Relaxed structures from a DFT study of an adlayer of NH2 on Si-terminated NbSi2(10-12)

They can include metastable forms and reference structures, such as a clean host or a free molecule. Learned potentials proposed many of the starting structures, and made any amorphous part.

A slab (H2NNb27Si60), relaxed in rev-vdW-DF2 with the first 45 atoms held:
90
Lattice="14.3393 0 0 -4.658 10.7008 0 0 0 25" pbc="T T F"
Si 10.837 1.617 6
Si 6.56 2.243 6.037
Si -0.275 5.184 6
Si 9.787 5.81 6.037
Si 2.952 8.751 6
Si -1.325 9.377 6.037
Si 13.782 0.504 6.487
Si 2.67 4.071 6.487
Si 5.897 7.638 6.487
Nb 8.364 0.541 6.881
Si 4.105 1.081 6.863
Nb 11.592 4.108 6.881
Si 7.332 4.648 6.863
Nb 0.479 7.674 6.881
Si 10.559 8.215 6.863
Nb 0.284 2.986 7.313
Nb 3.511 6.553 7.313
Nb 6.738 10.12 7.313
Nb 1.702 0.082 7.744
Nb 4.929 3.648 7.744
Nb 8.156 7.215 7.744
Si 9.119 3.031 7.763
Si -1.993 6.598 7.763
Si 1.234 10.165 7.763
Si 12.238 1.901 8.138
Si 1.126 5.468 8.138
Si 4.353 9.035 8.138
Si 6.803 2.023 8.588
Si 2.526 2.649 8.626
Si 10.03 5.59 8.588
Si 5.753 6.216 8.626
Si -1.082 9.157 8.588
Si 8.981 9.783 8.626
Si 9.748 0.911 9.076
Si -1.364 4.478 9.076
Si 1.863 8.045 9.076
Nb 4.331 0.947 9.47
Si 0.071 1.487 9.451
Nb 7.558 4.514 9.47
Si 3.298 5.054 9.451
Nb 10.785 8.081 9.47
Si 6.525 8.621 9.451
Nb 10.589 3.393 9.901
Nb -0.523 6.96 9.901
Nb 2.704 10.526 9.901
Nb 12.003 0.491 10.308
Si 5.08 3.426 10.318
Nb 0.892 4.058 10.313
Si 8.312 6.992 10.319
Nb 4.12 7.629 10.315
Si -2.806 10.554 10.32
Si 8.211 2.31 10.715
Si 11.445 5.871 10.713
Si 0.336 9.423 10.706
Si 2.735 2.437 11.237
Si 12.836 3.062 11.179
Si 1.725 6.635 11.193
Si 4.948 10.199 11.169
Si 5.952 6.005 11.257
Si 9.181 9.563 11.254
Si 5.718 1.325 11.712
Si 8.933 4.897 11.699
Si -2.183 8.46 11.712
Nb 0.314 1.377 12.034
Nb 3.538 4.95 12.033
Nb 6.767 8.515 12.03
Si 10.439 1.897 12.189
Si -0.658 5.451 12.211
Si 2.568 9.044 12.206
Nb 3.334 0.22 12.412
Nb 6.571 3.78 12.399
Nb 9.804 7.336 12.407
Nb 0.07 7.981 12.849
Si 12.263 0.226 12.939
Nb 7.975 0.882 12.903
Nb 11.183 4.433 12.859
Si 1.167 3.755 12.957
Si 4.385 7.354 12.955
Si 4.164 2.667 13.214
Si 7.435 6.2 13.205
Si -3.683 9.771 13.208
Si 12.808 2.59 13.576
Si 8.9 3.332 13.603
Si 1.632 6.09 13.581
Si -2.204 6.846 13.596
Si 4.98 9.741 13.553
Si 0.903 10.322 13.575
N 6.647 0.461 14.757
H 6.256 1.295 15.204
H 2.433 10.573 15.465

A slab (H2NNb27Si60), relaxed in rev-vdW-DF2 with the first 45 atoms held:
90
Lattice="14.3393 0 0 -4.658 10.7008 0 0 0 25" pbc="T T F"
Si 10.837 1.617 6
Si 6.56 2.243 6.037
Si -0.275 5.184 6
Si 9.787 5.81 6.037
Si 2.952 8.751 6
Si -1.325 9.377 6.037
Si 13.782 0.504 6.487
Si 2.67 4.071 6.487
Si 5.897 7.638 6.487
Nb 8.364 0.541 6.881
Si 4.105 1.081 6.863
Nb 11.592 4.108 6.881
Si 7.332 4.648 6.863
Nb 0.479 7.674 6.881
Si 10.559 8.215 6.863
Nb 0.284 2.986 7.313
Nb 3.511 6.553 7.313
Nb 6.738 10.12 7.313
Nb 1.702 0.082 7.744
Nb 4.929 3.648 7.744
Nb 8.156 7.215 7.744
Si 9.119 3.031 7.763
Si -1.993 6.598 7.763
Si 1.234 10.165 7.763
Si 12.238 1.901 8.138
Si 1.126 5.468 8.138
Si 4.353 9.035 8.138
Si 6.803 2.023 8.588
Si 2.526 2.649 8.626
Si 10.03 5.59 8.588
Si 5.753 6.216 8.626
Si -1.082 9.157 8.588
Si 8.981 9.783 8.626
Si 9.748 0.911 9.076
Si -1.364 4.478 9.076
Si 1.863 8.045 9.076
Nb 4.331 0.947 9.47
Si 0.071 1.487 9.451
Nb 7.558 4.514 9.47
Si 3.298 5.054 9.451
Nb 10.785 8.081 9.47
Si 6.525 8.621 9.451
Nb 10.589 3.393 9.901
Nb -0.523 6.96 9.901
Nb 2.704 10.526 9.901
Nb 12.006 0.494 10.312
Si 5.101 3.431 10.322
Nb 0.898 4.059 10.306
Si 8.311 6.994 10.319
Nb 4.121 7.627 10.305
Si -2.796 10.564 10.338
Si 8.222 2.302 10.711
Si 11.447 5.872 10.708
Si 0.338 9.44 10.707
Si 12.83 3.079 11.187
Si 5.958 5.997 11.25
Si 1.715 6.638 11.171
Si 9.186 9.565 11.232
Si 4.954 10.206 11.179
Si 2.721 2.417 11.272
Si 8.935 4.903 11.71
Si -2.179 8.477 11.705
Si 5.682 1.316 11.757
Nb 0.294 1.389 12.032
Nb 3.522 4.97 12.023
Nb 6.767 8.515 12.037
Si 10.469 1.9 12.21
Si -0.662 5.469 12.218
Si 2.608 9.016 12.177
Nb 6.597 3.768 12.418
Nb 9.809 7.347 12.402
Nb 3.36 0.194 12.471
Nb 7.967 0.886 12.868
Si 1.125 3.808 12.929
Nb 11.191 4.459 12.864
Si 4.392 7.365 12.944
Nb 0.08 8.014 12.859
Si 12.286 0.217 12.951
Si 4.244 2.777 13.185
Si 7.413 6.202 13.214
Si -3.745 9.78 13.218
Si 12.769 2.579 13.581
Si 8.927 3.294 13.591
Si 1.717 6.189 13.574
Si -2.195 6.872 13.602
Si 4.936 9.743 13.577
Si 1.118 10.315 13.58
N 3.495 1.602 14.351
H 2.567 1.87 14.698
H 4.075 1.281 15.132

A slab (H2NNb27Si60), relaxed in rev-vdW-DF2 with the first 45 atoms held:
90
Lattice="14.3393 0 0 -4.658 10.7008 0 0 0 25" pbc="T T F"
Si 10.837 1.617 6
Si 6.56 2.243 6.037
Si -0.275 5.184 6
Si 9.787 5.81 6.037
Si 2.952 8.751 6
Si -1.325 9.377 6.037
Si 13.782 0.504 6.487
Si 2.67 4.071 6.487
Si 5.897 7.638 6.487
Nb 8.364 0.541 6.881
Si 4.105 1.081 6.863
Nb 11.592 4.108 6.881
Si 7.332 4.648 6.863
Nb 0.479 7.674 6.881
Si 10.559 8.215 6.863
Nb 0.284 2.986 7.313
Nb 3.511 6.553 7.313
Nb 6.738 10.12 7.313
Nb 1.702 0.082 7.744
Nb 4.929 3.648 7.744
Nb 8.156 7.215 7.744
Si 9.119 3.031 7.763
Si -1.993 6.598 7.763
Si 1.234 10.165 7.763
Si 12.238 1.901 8.138
Si 1.126 5.468 8.138
Si 4.353 9.035 8.138
Si 6.803 2.023 8.588
Si 2.526 2.649 8.626
Si 10.03 5.59 8.588
Si 5.753 6.216 8.626
Si -1.082 9.157 8.588
Si 8.981 9.783 8.626
Si 9.748 0.911 9.076
Si -1.364 4.478 9.076
Si 1.863 8.045 9.076
Nb 4.331 0.947 9.47
Si 0.071 1.487 9.451
Nb 7.558 4.514 9.47
Si 3.298 5.054 9.451
Nb 10.785 8.081 9.47
Si 6.525 8.621 9.451
Nb 10.589 3.393 9.901
Nb -0.523 6.96 9.901
Nb 2.704 10.526 9.901
Si 5.077 3.419 10.322
Nb 0.893 4.06 10.311
Si 8.302 6.984 10.321
Nb 4.118 7.628 10.306
Si -2.796 10.556 10.323
Nb 12.013 0.495 10.358
Si 8.201 2.308 10.713
Si 11.441 5.875 10.712
Si 0.331 9.439 10.712
Si 12.855 3.132 11.209
Si 5.947 5.991 11.243
Si 1.724 6.634 11.174
Si 9.233 9.534 11.16
Si 4.965 10.223 11.211
Si 2.733 2.429 11.251
Si 5.698 1.326 11.716
Si 8.922 4.895 11.717
Si -2.175 8.458 11.7
Nb 0.313 1.378 12.034
Nb 3.532 4.947 12.033
Nb 6.754 8.498 12.04
Si 10.405 1.898 12.177
Si -0.65 5.474 12.194
Si 2.573 9.034 12.206
Nb 3.345 0.202 12.414
Nb 6.568 3.772 12.406
Nb 9.798 7.336 12.406
Nb 7.951 0.88 12.875
Si 1.181 3.782 12.946
Nb 11.18 4.469 12.884
Si 4.373 7.333 12.941
Nb 0.079 8.02 12.868
Si 7.919 10.601 13.053
Si 4.188 2.632 13.219
Si 7.404 6.192 13.208
Si -3.729 9.77 13.223
Si 12.529 2.203 13.399
Si 8.877 3.297 13.598
Si 1.716 6.178 13.566
Si -2.2 6.88 13.592
Si 4.835 9.661 13.586
Si 1.017 10.425 13.603
N 12.271 3.415 14.705
H -1.24 3.888 15.078
H 11.635 3.164 15.466

A slab (H2NNb27Si60), relaxed in rev-vdW-DF2 with the first 45 atoms held:
90
Lattice="14.3393 0 0 -4.658 10.7008 0 0 0 25" pbc="T T F"
Si 10.837 1.617 6
Si 6.56 2.243 6.037
Si -0.275 5.184 6
Si 9.787 5.81 6.037
Si 2.952 8.751 6
Si -1.325 9.377 6.037
Si 13.782 0.504 6.487
Si 2.67 4.071 6.487
Si 5.897 7.638 6.487
Nb 8.364 0.541 6.881
Si 4.105 1.081 6.863
Nb 11.592 4.108 6.881
Si 7.332 4.648 6.863
Nb 0.479 7.674 6.881
Si 10.559 8.215 6.863
Nb 0.284 2.986 7.313
Nb 3.511 6.553 7.313
Nb 6.738 10.12 7.313
Nb 1.702 0.082 7.744
Nb 4.929 3.648 7.744
Nb 8.156 7.215 7.744
Si 9.119 3.031 7.763
Si -1.993 6.598 7.763
Si 1.234 10.165 7.763
Si 12.238 1.901 8.138
Si 1.126 5.468 8.138
Si 4.353 9.035 8.138
Si 6.803 2.023 8.588
Si 2.526 2.649 8.626
Si 10.03 5.59 8.588
Si 5.753 6.216 8.626
Si -1.082 9.157 8.588
Si 8.981 9.783 8.626
Si 9.748 0.911 9.076
Si -1.364 4.478 9.076
Si 1.863 8.045 9.076
Nb 4.331 0.947 9.47
Si 0.071 1.487 9.451
Nb 7.558 4.514 9.47
Si 3.298 5.054 9.451
Nb 10.785 8.081 9.47
Si 6.525 8.621 9.451
Nb 10.589 3.393 9.901
Nb -0.523 6.96 9.901
Nb 2.704 10.526 9.901
Nb 12.004 0.495 10.305
Si 5.073 3.438 10.341
Si 8.311 6.985 10.315
Nb 4.119 7.609 10.316
Si -2.797 10.556 10.319
Nb 0.897 4.074 10.359
Si 8.223 2.299 10.705
Si 11.421 5.877 10.707
Si 0.318 9.438 10.709
Si 2.771 2.422 11.177
Si 12.853 3.087 11.197
Si 5.971 5.989 11.245
Si 1.724 6.676 11.23
Si 9.197 9.565 11.221
Si 4.95 10.186 11.164
Si 5.704 1.326 11.697
Si 8.926 4.89 11.712
Si -2.188 8.463 11.716
Nb 0.302 1.374 12.049
Nb 3.527 4.963 12.05
Nb 6.799 8.532 12.03
Si -0.764 5.466 12.116
Si 10.47 1.922 12.198
Si 2.517 9.037 12.225
Nb 3.348 0.21 12.408
Nb 6.597 3.757 12.413
Nb 9.796 7.338 12.4
Si 12.277 0.282 12.929
Nb 7.963 0.903 12.869
Nb 11.175 4.452 12.871
Si 4.502 7.751 12.91
Nb 0.059 8.017 12.858
Si 1.452 3.497 13.077
Si 4.148 2.639 13.236
Si 7.456 6.196 13.22
Si -3.713 9.759 13.204
Si 1.229 5.785 13.502
Si 12.81 2.637 13.593
Si 8.907 3.295 13.611
Si -2.226 6.856 13.606
Si 5.269 10.119 13.594
Si 1.025 10.455 13.617
N 4.124 6.293 13.914
H 4.962 5.894 14.364
H 3.401 6.448 14.629

A slab (H6N3Nb27Si60), relaxed in rev-vdW-DF2 with the first 45 atoms held:
96
Lattice="14.3393 0 0 -4.658 10.7008 0 0 0 25" pbc="T T F"
Si 10.837 1.617 6
Si 6.56 2.243 6.037
Si -0.275 5.184 6
Si 9.787 5.81 6.037
Si 2.952 8.751 6
Si -1.325 9.377 6.037
Si 13.782 0.504 6.487
Si 2.67 4.071 6.487
Si 5.897 7.638 6.487
Nb 8.364 0.541 6.881
Si 4.105 1.081 6.863
Nb 11.592 4.108 6.881
Si 7.332 4.648 6.863
Nb 0.479 7.674 6.881
Si 10.559 8.215 6.863
Nb 0.284 2.986 7.313
Nb 3.511 6.553 7.313
Nb 6.738 10.12 7.313
Nb 1.702 0.082 7.744
Nb 4.929 3.648 7.744
Nb 8.156 7.215 7.744
Si 9.119 3.031 7.763
Si -1.993 6.598 7.763
Si 1.234 10.165 7.763
Si 12.238 1.901 8.138
Si 1.126 5.468 8.138
Si 4.353 9.035 8.138
Si 6.803 2.023 8.588
Si 2.526 2.649 8.626
Si 10.03 5.59 8.588
Si 5.753 6.216 8.626
Si -1.082 9.157 8.588
Si 8.981 9.783 8.626
Si 9.748 0.911 9.076
Si -1.364 4.478 9.076
Si 1.863 8.045 9.076
Nb 4.331 0.947 9.47
Si 0.071 1.487 9.451
Nb 7.558 4.514 9.47
Si 3.298 5.054 9.451
Nb 10.785 8.081 9.47
Si 6.525 8.621 9.451
Nb 10.589 3.393 9.901
Nb -0.523 6.96 9.901
Nb 2.704 10.526 9.901
Nb 12.004 0.493 10.316
Si 5.08 3.423 10.31
Nb 0.891 4.06 10.316
Si 8.307 6.99 10.31
Nb 4.119 7.627 10.316
Si -2.805 10.557 10.309
Si 8.213 2.294 10.713
Si 11.44 5.861 10.713
Si 0.328 9.428 10.713
Si 2.736 2.446 11.238
Si 12.833 3.056 11.171
Si 5.963 6.012 11.238
Si 1.721 6.624 11.171
Si 9.19 9.579 11.238
Si 4.948 10.19 11.171
Si 5.707 1.332 11.713
Si 8.934 4.899 11.713
Si -2.178 8.465 11.713
Nb 0.321 1.382 12.03
Nb 3.548 4.949 12.03
Nb 6.775 8.516 12.03
Si 10.413 1.888 12.184
Si -0.699 5.455 12.184
Si 2.528 9.022 12.184
Nb 3.323 0.228 12.397
Nb 6.55 3.796 12.397
Nb 9.777 7.362 12.397
Nb 7.953 0.838 12.874
Nb 11.181 4.405 12.874
Nb 0.068 7.972 12.874
Si 12.28 0.193 12.96
Si 1.167 3.757 12.96
Si 4.394 7.326 12.96
Si 4.161 2.666 13.219
Si 7.389 6.232 13.219
Si -3.724 9.799 13.219
Si 12.814 2.536 13.549
Si 1.7 6.101 13.548
Si 4.928 9.669 13.548
Si 8.79 3.197 13.566
Si -2.322 6.763 13.566
Si 0.905 10.331 13.566
N 6.622 0.479 14.765
N 9.849 4.046 14.765
N -1.264 7.613 14.765
H 6.239 1.329 15.188
H 9.466 4.896 15.188
H -1.647 8.463 15.188
H 10.289 3.469 15.484
H -0.823 7.036 15.484
H 2.404 10.602 15.484

A slab (H6N3Nb27Si60), relaxed in rev-vdW-DF2 with the first 45 atoms held:
96
Lattice="14.3393 0 0 -4.658 10.7008 0 0 0 25" pbc="T T F"
Si 10.837 1.617 6
Si 6.56 2.243 6.037
Si -0.275 5.184 6
Si 9.787 5.81 6.037
Si 2.952 8.751 6
Si -1.325 9.377 6.037
Si 13.782 0.504 6.487
Si 2.67 4.071 6.487
Si 5.897 7.638 6.487
Nb 8.364 0.541 6.881
Si 4.105 1.081 6.863
Nb 11.592 4.108 6.881
Si 7.332 4.648 6.863
Nb 0.479 7.674 6.881
Si 10.559 8.215 6.863
Nb 0.284 2.986 7.313
Nb 3.511 6.553 7.313
Nb 6.738 10.12 7.313
Nb 1.702 0.082 7.744
Nb 4.929 3.648 7.744
Nb 8.156 7.215 7.744
Si 9.119 3.031 7.763
Si -1.993 6.598 7.763
Si 1.234 10.165 7.763
Si 12.238 1.901 8.138
Si 1.126 5.468 8.138
Si 4.353 9.035 8.138
Si 6.803 2.023 8.588
Si 2.526 2.649 8.626
Si 10.03 5.59 8.588
Si 5.753 6.216 8.626
Si -1.082 9.157 8.588
Si 8.981 9.783 8.626
Si 9.748 0.911 9.076
Si -1.364 4.478 9.076
Si 1.863 8.045 9.076
Nb 4.331 0.947 9.47
Si 0.071 1.487 9.451
Nb 7.558 4.514 9.47
Si 3.298 5.054 9.451
Nb 10.785 8.081 9.47
Si 6.525 8.621 9.451
Nb 10.589 3.393 9.901
Nb -0.523 6.96 9.901
Nb 2.704 10.526 9.901
Nb 12.011 0.492 10.301
Si 5.103 3.434 10.337
Nb 0.899 4.059 10.301
Si 8.33 7.001 10.337
Nb 4.126 7.626 10.301
Si -2.782 10.568 10.337
Si 8.221 2.306 10.701
Si 11.448 5.873 10.701
Si 0.336 9.44 10.701
Si 12.827 3.086 11.173
Si 1.715 6.653 11.173
Si 4.942 10.22 11.173
Si 2.726 2.416 11.262
Si 5.953 5.983 11.262
Si 9.18 9.55 11.262
Si 5.688 1.337 11.745
Si 8.916 4.904 11.745
Si -2.197 8.471 11.745
Nb 0.275 1.401 12.016
Nb 3.502 4.968 12.016
Nb 6.729 8.535 12.016
Si 10.48 1.885 12.176
Si -0.633 5.452 12.176
Si 2.594 9.019 12.176
Nb 3.37 0.196 12.477
Nb 6.597 3.763 12.477
Nb 9.824 7.33 12.477
Si 12.245 0.228 12.932
Nb 7.964 0.886 12.86
Si 1.133 3.795 12.932
Nb 11.191 4.453 12.86
Si 4.36 7.362 12.932
Nb 0.079 8.02 12.86
Si 4.227 2.778 13.2
Si 7.454 6.344 13.199
Si -3.658 9.912 13.2
Si 12.788 2.59 13.574
Si 9.002 3.206 13.571
Si 1.675 6.156 13.574
Si -2.11 6.773 13.571
Si 4.902 9.723 13.574
Si 1.117 10.34 13.571
N 3.468 1.611 14.37
N 6.695 5.177 14.369
N 9.922 8.746 14.37
H 2.536 1.873 14.708
H 5.762 5.439 14.706
H 8.99 9.007 14.708
H 4.047 1.283 15.147
H 7.272 4.849 15.148
H 10.5 8.417 15.148

A slab (H6N3Nb27Si60), relaxed in rev-vdW-DF2 with the first 45 atoms held:
96
Lattice="14.3393 0 0 -4.658 10.7008 0 0 0 25" pbc="T T F"
Si 10.837 1.617 6
Si 6.56 2.243 6.037
Si -0.275 5.184 6
Si 9.787 5.81 6.037
Si 2.952 8.751 6
Si -1.325 9.377 6.037
Si 13.782 0.504 6.487
Si 2.67 4.071 6.487
Si 5.897 7.638 6.487
Nb 8.364 0.541 6.881
Si 4.105 1.081 6.863
Nb 11.592 4.108 6.881
Si 7.332 4.648 6.863
Nb 0.479 7.674 6.881
Si 10.559 8.215 6.863
Nb 0.284 2.986 7.313
Nb 3.511 6.553 7.313
Nb 6.738 10.12 7.313
Nb 1.702 0.082 7.744
Nb 4.929 3.648 7.744
Nb 8.156 7.215 7.744
Si 9.119 3.031 7.763
Si -1.993 6.598 7.763
Si 1.234 10.165 7.763
Si 12.238 1.901 8.138
Si 1.126 5.468 8.138
Si 4.353 9.035 8.138
Si 6.803 2.023 8.588
Si 2.526 2.649 8.626
Si 10.03 5.59 8.588
Si 5.753 6.216 8.626
Si -1.082 9.157 8.588
Si 8.981 9.783 8.626
Si 9.748 0.911 9.076
Si -1.364 4.478 9.076
Si 1.863 8.045 9.076
Nb 4.331 0.947 9.47
Si 0.071 1.487 9.451
Nb 7.558 4.514 9.47
Si 3.298 5.054 9.451
Nb 10.785 8.081 9.47
Si 6.525 8.621 9.451
Nb 10.589 3.393 9.901
Nb -0.523 6.96 9.901
Nb 2.704 10.526 9.901
Nb 12.005 0.496 10.323
Si 5.097 3.426 10.314
Nb 0.896 4.06 10.309
Si 8.305 6.993 10.31
Nb 4.118 7.626 10.305
Si -2.796 10.564 10.328
Si 8.221 2.288 10.704
Si 11.44 5.863 10.708
Si 0.325 9.447 10.71
Si 12.829 3.073 11.178
Si 5.967 6.003 11.234
Si 1.713 6.628 11.156
Si 9.197 9.578 11.214
Si 4.957 10.198 11.184
Si 2.718 2.425 11.268
Si 8.936 4.906 11.718
Si -2.176 8.479 11.707
Si 5.674 1.319 11.754
Nb 0.303 1.389 12.025
Nb 3.527 4.963 12.021
Nb 6.77 8.512 12.036
Si 10.443 1.895 12.196
Si -0.699 5.468 12.194
Si 2.567 8.999 12.15
Nb 3.346 0.206 12.447
Nb 6.572 3.782 12.413
Nb 9.778 7.371 12.395
Nb 7.945 0.841 12.847
Si 1.115 3.809 12.936
Nb 11.187 4.418 12.877
Si 4.403 7.332 12.947
Nb 0.076 8.003 12.886
Si 12.321 0.167 12.977
Si 4.238 2.767 13.18
Si 7.374 6.223 13.23
Si -3.797 9.808 13.24
Si 1.77 6.194 13.549
Si 12.772 2.508 13.552
Si 8.816 3.187 13.55
Si -2.327 6.777 13.567
Si 4.87 9.666 13.575
Si 1.098 10.335 13.583
N 3.468 1.604 14.35
H 2.539 1.885 14.685
N 9.866 4.011 14.769
N -1.258 7.632 14.755
H 4.048 1.3 15.137
H 9.467 4.837 15.222
H -1.644 8.475 15.187
H 10.312 3.415 15.47
H -0.805 7.055 15.466

A slab (H6N3Nb27Si60), relaxed in rev-vdW-DF2 with the first 45 atoms held:
96
Lattice="14.3393 0 0 -4.658 10.7008 0 0 0 25" pbc="T T F"
Si 10.837 1.617 6
Si 6.56 2.243 6.037
Si -0.275 5.184 6
Si 9.787 5.81 6.037
Si 2.952 8.751 6
Si -1.325 9.377 6.037
Si 13.782 0.504 6.487
Si 2.67 4.071 6.487
Si 5.897 7.638 6.487
Nb 8.364 0.541 6.881
Si 4.105 1.081 6.863
Nb 11.592 4.108 6.881
Si 7.332 4.648 6.863
Nb 0.479 7.674 6.881
Si 10.559 8.215 6.863
Nb 0.284 2.986 7.313
Nb 3.511 6.553 7.313
Nb 6.738 10.12 7.313
Nb 1.702 0.082 7.744
Nb 4.929 3.648 7.744
Nb 8.156 7.215 7.744
Si 9.119 3.031 7.763
Si -1.993 6.598 7.763
Si 1.234 10.165 7.763
Si 12.238 1.901 8.138
Si 1.126 5.468 8.138
Si 4.353 9.035 8.138
Si 6.803 2.023 8.588
Si 2.526 2.649 8.626
Si 10.03 5.59 8.588
Si 5.753 6.216 8.626
Si -1.082 9.157 8.588
Si 8.981 9.783 8.626
Si 9.748 0.911 9.076
Si -1.364 4.478 9.076
Si 1.863 8.045 9.076
Nb 4.331 0.947 9.47
Si 0.071 1.487 9.451
Nb 7.558 4.514 9.47
Si 3.298 5.054 9.451
Nb 10.785 8.081 9.47
Si 6.525 8.621 9.451
Nb 10.589 3.393 9.901
Nb -0.523 6.96 9.901
Nb 2.704 10.526 9.901
Nb 12.009 0.491 10.3
Si 5.088 3.435 10.33
Nb 0.893 4.06 10.31
Si 8.334 6.999 10.334
Nb 4.124 7.629 10.309
Si -2.792 10.561 10.315
Si 8.213 2.314 10.707
Si 11.446 5.872 10.706
Si 0.335 9.423 10.7
Si 2.747 2.439 11.215
Si 12.834 3.07 11.168
Si 1.723 6.647 11.189
Si 4.935 10.21 11.162
Si 5.948 5.995 11.262
Si 9.176 9.544 11.267
Si 5.715 1.351 11.712
Si 8.906 4.9 11.746
Si -2.205 8.455 11.756
Nb 0.298 1.393 12.023
Nb 3.524 4.954 12.029
Nb 6.734 8.537 12.015
Si 10.452 1.879 12.159
Si -0.632 5.438 12.166
Si 2.558 9.046 12.209
Nb 3.347 0.225 12.408
Nb 6.573 3.782 12.449
Nb 9.822 7.321 12.48
Si 12.241 0.241 12.926
Nb 7.972 0.884 12.893
Nb 11.182 4.432 12.853
Si 4.349 7.37 12.939
Nb 0.067 7.99 12.851
Si 1.201 3.746 12.96
Si 4.091 2.67 13.246
Si 7.445 6.343 13.195
Si -3.647 9.9 13.183
Si 12.82 2.603 13.575
Si 8.988 3.227 13.58
Si 1.606 6.079 13.577
Si -2.113 6.746 13.572
Si 4.973 9.749 13.552
Si 0.922 10.335 13.559
N 6.666 5.175 14.355
N 9.954 8.739 14.369
H 5.73 5.443 14.683
H 9.033 9.012 14.728
N 6.642 0.474 14.76
H 7.237 4.856 15.141
H 10.55 8.423 15.139
H 6.239 1.303 15.206
H 2.437 10.589 15.464

A slab (H12N6Nb27Si60), relaxed in rev-vdW-DF2 with the first 45 atoms held:
105
Lattice="14.3393 0 0 -4.658 10.7008 0 0 0 25" pbc="T T F"
Si 10.837 1.617 6
Si 6.56 2.243 6.037
Si -0.275 5.184 6
Si 9.787 5.81 6.037
Si 2.952 8.751 6
Si -1.325 9.377 6.037
Si 13.782 0.504 6.487
Si 2.67 4.071 6.487
Si 5.897 7.638 6.487
Nb 8.364 0.541 6.881
Si 4.105 1.081 6.863
Nb 11.592 4.108 6.881
Si 7.332 4.648 6.863
Nb 0.479 7.674 6.881
Si 10.559 8.215 6.863
Nb 0.284 2.986 7.313
Nb 3.511 6.553 7.313
Nb 6.738 10.12 7.313
Nb 1.702 0.082 7.744
Nb 4.929 3.648 7.744
Nb 8.156 7.215 7.744
Si 9.119 3.031 7.763
Si -1.993 6.598 7.763
Si 1.234 10.165 7.763
Si 12.238 1.901 8.138
Si 1.126 5.468 8.138
Si 4.353 9.035 8.138
Si 6.803 2.023 8.588
Si 2.526 2.649 8.626
Si 10.03 5.59 8.588
Si 5.753 6.216 8.626
Si -1.082 9.157 8.588
Si 8.981 9.783 8.626
Si 9.748 0.911 9.076
Si -1.364 4.478 9.076
Si 1.863 8.045 9.076
Nb 4.331 0.947 9.47
Si 0.071 1.487 9.451
Nb 7.558 4.514 9.47
Si 3.298 5.054 9.451
Nb 10.785 8.081 9.47
Si 6.525 8.621 9.451
Nb 10.589 3.393 9.901
Nb -0.523 6.96 9.901
Nb 2.704 10.526 9.901
Nb 12.006 0.492 10.302
Si 5.096 3.437 10.323
Nb 0.893 4.059 10.302
Si 8.323 7.005 10.323
Nb 4.121 7.626 10.302
Si -2.789 10.572 10.323
Si 8.217 2.298 10.704
Si 11.444 5.865 10.704
Si 0.332 9.432 10.704
Si 2.72 2.431 11.246
Si 12.826 3.073 11.167
Si 5.947 5.997 11.246
Si 1.714 6.639 11.167
Si 9.174 9.565 11.246
Si 4.942 10.206 11.168
Si 5.7 1.343 11.739
Si 8.927 4.91 11.739
Si -2.186 8.477 11.739
Nb 0.282 1.4 12.005
Nb 3.51 4.967 12.005
Nb 6.737 8.534 12.005
Si 10.437 1.876 12.157
Si -0.675 5.443 12.157
Si 2.552 9.01 12.157
Nb 3.338 0.224 12.455
Nb 6.566 3.791 12.455
Nb 9.793 7.358 12.455
Si 12.224 0.207 12.942
Nb 7.963 0.838 12.86
Si 1.112 3.775 12.941
Nb 11.19 4.405 12.86
Si 4.339 7.342 12.941
Nb 0.078 7.971 12.86
Si 4.2 2.787 13.188
Si 7.427 6.353 13.189
Si -3.685 9.92 13.189
Si 8.87 3.149 13.516
Si -2.242 6.716 13.516
Si 0.985 10.283 13.515
Si 12.792 2.513 13.561
Si 1.681 6.081 13.561
Si 4.908 9.648 13.561
N 3.401 1.628 14.363
N 6.627 5.194 14.362
N 9.856 8.762 14.364
H 2.449 1.903 14.633
H 5.673 5.469 14.63
H 8.903 9.035 14.635
N 6.617 0.47 14.765
N 9.845 4.037 14.765
N -1.266 7.601 14.765
H 6.296 1.37 15.127
H 9.523 4.937 15.128
H -1.587 8.5 15.132
H 3.918 1.319 15.189
H 7.14 4.885 15.19
H 10.373 8.453 15.189
H 10.29 3.492 15.505
H -0.82 7.054 15.503
H 2.405 10.626 15.505
